Relaxed structures: Fm-3m Cu(100) on Im-3 CoSb3(110)

9 cells of Cu(100) on 1 of CoSb3(110), with [011] along [1-1-1]; the film is strained by +3.2% and −2.7% in the plane and −0.3% along its normal. The learned potential PET-MAD placed the film on the substrate, for up to three pairs of terminations. DFT then relaxed up to 6 Å on each side of the interface, with the rest of the substrate held and the rest of the film rigid, and the same atoms of each slab alone.

The interface (16 Co, 63 Cu and 48 Sb atoms), relaxed in r2SCAN+rVV10:
127
Lattice="7.811 0 0 -2.6037 7.3643 0 0 0 50.4" pbc="T T F"
Co 3.855 0.066 6.798
Sb 2.55 1.949 7.52
Sb 4.385 4.216 7.577
Sb 0.074 5.483 7.581
Sb 5.278 0.052 8.702
Sb 6.793 2.501 8.694
Sb -1.632 6.685 9.597
Co 1.281 1.845 9.687
Sb 1.728 4.322 9.741
Co 3.938 5.501 9.704
Sb 3.483 1.268 10.76
Sb 5.135 3.628 10.817
Sb 0.049 5.488 11.78
Sb 0.03 1.807 11.869
Sb 3.524 6.73 11.889
Co 3.905 0 12.903
Co -1.302 3.682 12.903
Sb 1.694 0.64 13.917
Sb 5.169 5.554 13.917
Sb 5.169 1.868 14.017
Sb 0.039 3.74 15.031
Sb 1.694 6.081 15.031
Sb 3.513 3.039 16.045
Sb 6.902 0.643 16.139
Co 1.302 1.841 16.092
Co 3.905 5.523 16.092
Sb -1.694 4.965 17.153
Sb -0.039 7.306 17.153
Sb 5.246 1.814 18.167
Sb 0.91 3.042 18.267
Sb 2.642 5.493 18.267
Co 3.905 0 19.281
Co -1.302 3.682 19.281
Sb 2.565 1.872 20.295
Sb 4.298 4.322 20.295
Sb -0.039 5.551 20.395
Sb 5.246 0.058 21.409
Sb 6.902 2.399 21.409
Sb -1.694 6.721 22.423
Co 1.302 1.841 22.47
Sb 1.694 4.325 22.517
Co 3.905 5.523 22.47
Sb 3.513 1.283 23.531
Sb 5.169 3.624 23.531
Sb 0.039 5.496 24.545
Sb 0.039 1.811 24.645
Sb 3.513 6.724 24.645
Co 3.905 0 25.659
Co -1.302 3.682 25.659
Sb 5.171 5.557 26.634
Sb 1.694 0.613 26.701
Sb 5.13 1.899 26.759
Sb 0.136 3.722 27.683
Sb 1.7 6.108 27.871
Sb 6.89 0.659 28.821
Sb 3.424 3.094 28.755
Co 3.957 5.536 28.801
Co 1.278 1.84 28.871
Sb -1.57 4.917 29.659
Sb -0.121 7.349 30.121
Sb 5.048 1.698 30.761
Sb 0.796 2.963 31.143
Sb 3.657 5.673 31.288
Co 6.253 3.595 31.665
Cu 2.17 4.544 33.032
Cu -0.326 7.074 32.98
Cu 2.249 7.091 33.021
Cu 4.944 7.074 33.113
Cu 2.252 2.114 33.161
Cu 4.849 2.183 33.242
Cu -0.357 2.122 33.27
Cu 4.885 4.631 33.27
Cu -0.295 4.684 33.275
Cu 0.988 0.912 34.929
Cu 3.562 0.911 34.898
Cu 6.159 0.898 34.937
Cu 3.525 3.389 34.946
Cu 3.522 5.845 34.919
Cu -1.611 5.87 34.943
Cu 1.006 5.877 34.902
Cu 0.992 3.399 34.97
Cu 6.177 3.392 34.964
Cu 2.274 2.148 36.718
Cu -0.336 2.154 36.704
Cu 4.863 2.156 36.708
Cu -0.326 4.623 36.72
Cu 2.264 4.623 36.729
Cu 4.865 4.62 36.7
Cu -0.32 7.068 36.725
Cu 2.264 7.074 36.727
Cu 4.869 7.065 36.709
Cu 0.967 0.932 38.498
Cu 3.571 0.932 38.498
Cu 6.174 0.932 38.498
Cu 0.967 3.387 38.498
Cu 3.571 3.387 38.498
Cu 6.174 3.387 38.498
Cu -1.637 5.842 38.498
Cu 0.967 5.842 38.498
Cu 3.571 5.842 38.498
Cu -0.334 2.16 40.246
Cu 2.27 2.16 40.246
Cu 4.873 2.16 40.246
Cu -0.334 4.615 40.246
Cu 2.27 4.615 40.246
Cu 4.873 4.615 40.246
Cu -0.334 7.069 40.246
Cu 2.27 7.069 40.246
Cu 4.873 7.069 40.246
Cu 0.967 0.931 42.019
Cu 3.57 0.931 42.019
Cu 6.174 0.931 42.019
Cu 0.967 3.386 42.019
Cu 3.57 3.386 42.019
Cu 6.174 3.386 42.019
Cu -1.637 5.84 42.019
Cu 0.967 5.84 42.019
Cu 3.57 5.84 42.019
Cu -0.335 2.158 43.732
Cu 2.269 2.158 43.732
Cu 4.873 2.158 43.732
Cu -0.335 4.613 43.732
Cu 2.269 4.613 43.732
Cu 4.873 4.613 43.732
Cu -0.335 7.068 43.732
Cu 2.269 7.068 43.732
Cu 4.873 7.068 43.732

The slab of Im-3 CoSb3(110) alone (16 Co and 48 Sb atoms), relaxed in r2SCAN+rVV10:
64
Lattice="7.811 0 0 -2.6037 7.3643 0 0 0 38.4" pbc="T T F"
Co 3.855 0.066 6.713
Sb 2.55 1.949 7.435
Sb 4.385 4.216 7.492
Sb 0.074 5.483 7.496
Sb 5.278 0.052 8.617
Sb 6.793 2.501 8.609
Sb -1.632 6.685 9.512
Co 1.281 1.845 9.602
Co 3.938 5.501 9.619
Sb 1.728 4.322 9.656
Sb 3.483 1.268 10.675
Sb 5.135 3.628 10.732
Sb 0.049 5.488 11.695
Sb 0.03 1.807 11.785
Sb 3.524 6.73 11.804
Co 3.905 0 12.819
Co -1.302 3.682 12.819
Sb 1.694 0.64 13.832
Sb 5.169 5.554 13.832
Sb 5.169 1.868 13.932
Sb 0.039 3.74 14.946
Sb 1.694 6.081 14.946
Co 1.302 1.841 16.007
Sb 3.513 3.039 15.96
Co 3.905 5.523 16.007
Sb 6.902 0.643 16.055
Sb -1.694 4.965 17.068
Sb -0.039 7.306 17.068
Sb 5.246 1.814 18.082
Sb 0.91 3.042 18.182
Sb 2.642 5.493 18.182
Co 3.905 0 19.196
Co -1.302 3.682 19.196
Sb 2.565 1.872 20.21
Sb 4.298 4.322 20.21
Sb -0.039 5.551 20.31
Sb 5.246 0.058 21.324
Sb 6.902 2.399 21.324
Sb -1.694 6.721 22.338
Co 1.302 1.841 22.385
Sb 1.694 4.325 22.432
Co 3.905 5.523 22.385
Sb 3.513 1.283 23.446
Sb 5.169 3.624 23.446
Sb 0.039 5.496 24.46
Sb 0.039 1.811 24.56
Sb 3.513 6.724 24.56
Co 3.905 0 25.574
Co -1.302 3.682 25.574
Sb 1.676 0.628 26.604
Sb 5.163 5.569 26.585
Sb 5.159 1.876 26.717
Sb 0.039 3.691 27.716
Sb 1.697 6.038 27.654
Sb 3.503 3.064 28.749
Co 1.32 1.812 28.816
Co 3.86 5.549 28.768
Sb 6.852 0.677 28.922
Sb -1.719 4.997 29.773
Sb 0.097 7.209 29.79
Sb 5.128 1.954 30.926
Sb 2.531 5.569 30.921
Sb 0.969 3.01 31.01
Co -1.214 3.689 31.693

The strained slab of Fm-3m Cu(100) alone (63 Cu atoms), relaxed in r2SCAN+rVV10:
63
Lattice="7.811 0 0 -2.6037 7.3643 0 0 0 24" pbc="T T F"
Cu -0.325 2.15 6.707
Cu 2.277 2.149 6.707
Cu 4.881 2.15 6.707
Cu -0.327 4.604 6.707
Cu 2.275 4.604 6.707
Cu 4.88 4.605 6.707
Cu -0.327 7.059 6.707
Cu 2.277 7.059 6.707
Cu 4.882 7.059 6.707
Cu 0.976 0.922 8.426
Cu 3.579 0.922 8.426
Cu 6.183 0.922 8.425
Cu 0.975 3.377 8.426
Cu 3.579 3.377 8.425
Cu 6.182 3.377 8.426
Cu -1.629 5.832 8.426
Cu 0.975 5.832 8.426
Cu 3.578 5.832 8.425
Cu -0.327 2.15 10.214
Cu 2.278 2.15 10.215
Cu 4.881 2.15 10.214
Cu -0.327 4.604 10.215
Cu 2.277 4.605 10.214
Cu 4.88 4.604 10.214
Cu -0.326 7.059 10.215
Cu 2.277 7.059 10.214
Cu 4.88 7.059 10.214
Cu 0.975 0.922 12.002
Cu 3.579 0.922 12.002
Cu 6.183 0.922 12.002
Cu 0.975 3.377 12.002
Cu 3.579 3.377 12.002
Cu 6.183 3.377 12.002
Cu -1.629 5.832 12.002
Cu 0.975 5.832 12.002
Cu 3.579 5.832 12.002
Cu -0.326 2.15 13.75
Cu 2.278 2.15 13.75
Cu 4.882 2.15 13.75
Cu -0.326 4.605 13.75
Cu 2.278 4.605 13.75
Cu 4.882 4.605 13.75
Cu -0.326 7.06 13.75
Cu 2.278 7.06 13.75
Cu 4.882 7.06 13.75
Cu 0.975 0.921 15.523
Cu 3.579 0.921 15.523
Cu 6.182 0.921 15.523
Cu 0.975 3.376 15.523
Cu 3.579 3.376 15.523
Cu 6.182 3.376 15.523
Cu -1.629 5.831 15.523
Cu 0.975 5.831 15.523
Cu 3.579 5.831 15.523
Cu -0.326 2.148 17.235
Cu 2.277 2.148 17.235
Cu 4.881 2.148 17.235
Cu -0.326 4.603 17.235
Cu 2.277 4.603 17.235
Cu 4.881 4.603 17.235
Cu -0.326 7.058 17.235
Cu 2.277 7.058 17.235
Cu 4.881 7.058 17.235

The interface (16 Co, 63 Cu and 48 Sb atoms), relaxed in r2SCAN+rVV10:
127
Lattice="7.811 0 0 -2.6037 7.3643 0 0 0 50.4" pbc="T T F"
Co 3.841 5.29 6.799
Sb 1.929 3.842 6.939
Sb 3.52 1.29 7.637
Sb 5.198 3.575 7.731
Sb 0 1.815 8.669
Sb 3.469 6.766 8.669
Sb 0.364 5.242 8.859
Co -1.289 3.678 9.826
Co 1.286 7.354 9.779
Sb 1.655 0.65 10.735
Sb 5.154 5.577 10.754
Sb 5.184 1.85 10.872
Sb 0.037 3.739 11.934
Sb 1.691 6.09 11.924
Sb 3.513 3.039 12.909
Sb 6.902 0.643 13.003
Co 1.302 1.841 12.956
Co 3.905 5.523 12.956
Sb -1.694 4.965 14.017
Sb -0.039 7.306 14.017
Sb 5.246 1.814 15.031
Sb 0.91 3.042 15.131
Sb 2.642 5.493 15.131
Co 3.905 0 16.145
Co -1.302 3.682 16.145
Sb 2.565 1.872 17.159
Sb 4.298 4.322 17.159
Sb -0.039 5.551 17.259
Sb 5.246 0.058 18.273
Sb 6.902 2.399 18.273
Co 1.302 1.841 19.334
Co 3.905 5.523 19.334
Sb -1.694 6.721 19.287
Sb 1.694 4.325 19.381
Sb 3.513 1.283 20.395
Sb 5.169 3.624 20.395
Sb 0.039 5.496 21.409
Sb 0.039 1.811 21.509
Sb 3.513 6.724 21.509
Co 3.905 0 22.523
Co -1.302 3.682 22.523
Sb 1.694 0.64 23.537
Sb 5.169 5.554 23.537
Sb 5.169 1.868 23.637
Sb 0.039 3.74 24.651
Sb 1.694 6.081 24.651
Co 1.302 1.841 25.712
Sb 3.513 3.039 25.664
Co 3.905 5.523 25.712
Sb 6.902 0.643 25.759
Sb -1.702 4.975 26.769
Sb -0.042 7.301 26.776
Sb 5.23 1.813 27.762
Sb 0.91 3.1 27.835
Sb 2.674 5.491 27.952
Co 6.493 3.679 28.85
Co 3.886 -0.001 28.896
Sb 2.58 1.926 29.819
Sb 4.311 4.234 30.056
Sb -0.114 5.566 30.12
Sb -0.875 2.504 30.908
Sb -2.428 6.935 31.04
Sb 4.887 0.205 31.173
Co 1.259 1.715 31.765
Cu 4.566 4.395 32.922
Cu 5.402 2.018 33.05
Cu -0.917 5.23 32.967
Cu 1.415 5.851 32.995
Cu 3.137 1.012 33.105
Cu 2.301 3.485 33.063
Cu 3.71 6.729 33.186
Cu -0.104 2.878 33.296
Cu 0.79 0.161 33.429
Cu 4.715 0.247 34.886
Cu 6.974 1.126 34.932
Cu 1.549 1.923 34.888
Cu 3.862 2.723 34.854
Cu 6.11 3.607 34.898
Cu 0.673 4.407 34.916
Cu 2.977 5.114 34.876
Cu 5.272 5.893 34.949
Cu -0.153 6.741 34.929
Cu 0.808 0.258 36.659
Cu 3.123 1.079 36.67
Cu 5.422 1.911 36.679
Cu -0.064 2.733 36.672
Cu 2.251 3.52 36.688
Cu 4.547 4.331 36.722
Cu -0.932 5.166 36.713
Cu 1.404 5.982 36.707
Cu 3.697 6.8 36.675
Cu 4.71 0.257 38.475
Cu 7.024 1.075 38.475
Cu 1.527 1.894 38.475
Cu 3.842 2.712 38.475
Cu 6.156 3.53 38.475
Cu 0.659 4.348 38.475
Cu 2.974 5.167 38.475
Cu 5.288 5.985 38.475
Cu -0.209 6.803 38.475
Cu 0.804 0.258 40.223
Cu 3.118 1.076 40.223
Cu 5.433 1.895 40.223
Cu -0.064 2.713 40.223
Cu 2.25 3.531 40.223
Cu 4.565 4.349 40.223
Cu -0.932 5.168 40.223
Cu 1.383 5.986 40.223
Cu 3.697 6.804 40.223
Cu 4.708 0.257 41.996
Cu 7.023 1.075 41.996
Cu 1.526 1.893 41.996
Cu 3.84 2.711 41.996
Cu 6.155 3.53 41.996
Cu 0.658 4.348 41.996
Cu 2.973 5.166 41.996
Cu 5.287 5.984 41.996
Cu -0.21 6.803 41.996
Cu 0.803 0.257 43.708
Cu 3.117 1.075 43.708
Cu 5.431 1.893 43.708
Cu -0.065 2.712 43.708
Cu 2.249 3.53 43.708
Cu 4.564 4.348 43.708
Cu -0.933 5.167 43.708
Cu 1.381 5.985 43.708
Cu 3.696 6.803 43.708

The slab of Im-3 CoSb3(110) alone (16 Co and 48 Sb atoms), relaxed in r2SCAN+rVV10:
64
Lattice="7.811 0 0 -2.6037 7.3643 0 0 0 38.4" pbc="T T F"
Co 3.841 5.29 6.663
Sb 1.929 3.842 6.804
Sb 3.52 1.29 7.501
Sb 5.198 3.575 7.595
Sb 0 1.815 8.534
Sb 3.469 6.766 8.533
Sb 0.364 5.242 8.724
Co 1.286 7.354 9.643
Co -1.289 3.678 9.69
Sb 1.655 0.65 10.599
Sb 5.154 5.577 10.618
Sb 5.184 1.85 10.736
Sb 0.037 3.739 11.798
Sb 1.691 6.09 11.788
Co 1.302 1.841 12.82
Sb 3.513 3.039 12.773
Co 3.905 5.523 12.82
Sb 6.902 0.643 12.868
Sb -1.694 4.965 13.882
Sb -0.039 7.306 13.882
Sb 5.246 1.814 14.895
Sb 0.91 3.042 14.995
Sb 2.642 5.493 14.995
Co 3.905 0 16.009
Co -1.302 3.682 16.009
Sb 2.565 1.872 17.023
Sb 4.298 4.322 17.023
Sb -0.039 5.551 17.123
Sb 5.246 0.058 18.137
Sb 6.902 2.399 18.137
Co 1.302 1.841 19.198
Sb 1.694 4.325 19.245
Co 3.905 5.523 19.198
Sb -1.694 6.721 19.151
Sb 3.513 1.283 20.259
Sb 5.169 3.624 20.259
Sb 0.039 5.496 21.273
Sb 0.039 1.811 21.373
Sb 3.513 6.724 21.373
Co 3.905 0 22.387
Co -1.302 3.682 22.387
Sb 1.694 0.64 23.401
Sb 5.169 5.554 23.401
Sb 5.169 1.868 23.501
Sb 0.039 3.74 24.515
Sb 1.694 6.081 24.515
Sb 3.513 3.039 25.529
Sb 6.902 0.643 25.623
Co 1.302 1.841 25.576
Co 3.905 5.523 25.576
Sb -1.689 4.97 26.575
Sb -0.014 7.311 26.606
Sb 5.228 1.846 27.659
Sb 0.925 3.018 27.795
Sb 2.679 5.451 27.817
Co 6.488 3.726 28.698
Co 1.333 7.355 28.777
Sb -0.44 5.839 29.572
Sb 2.612 1.861 29.86
Sb 4.314 4.29 29.905
Sb 5.358 0.209 30.899
Sb -0.92 2.646 30.926
Sb -2.211 6.931 31.556
Co 1.153 1.831 31.745
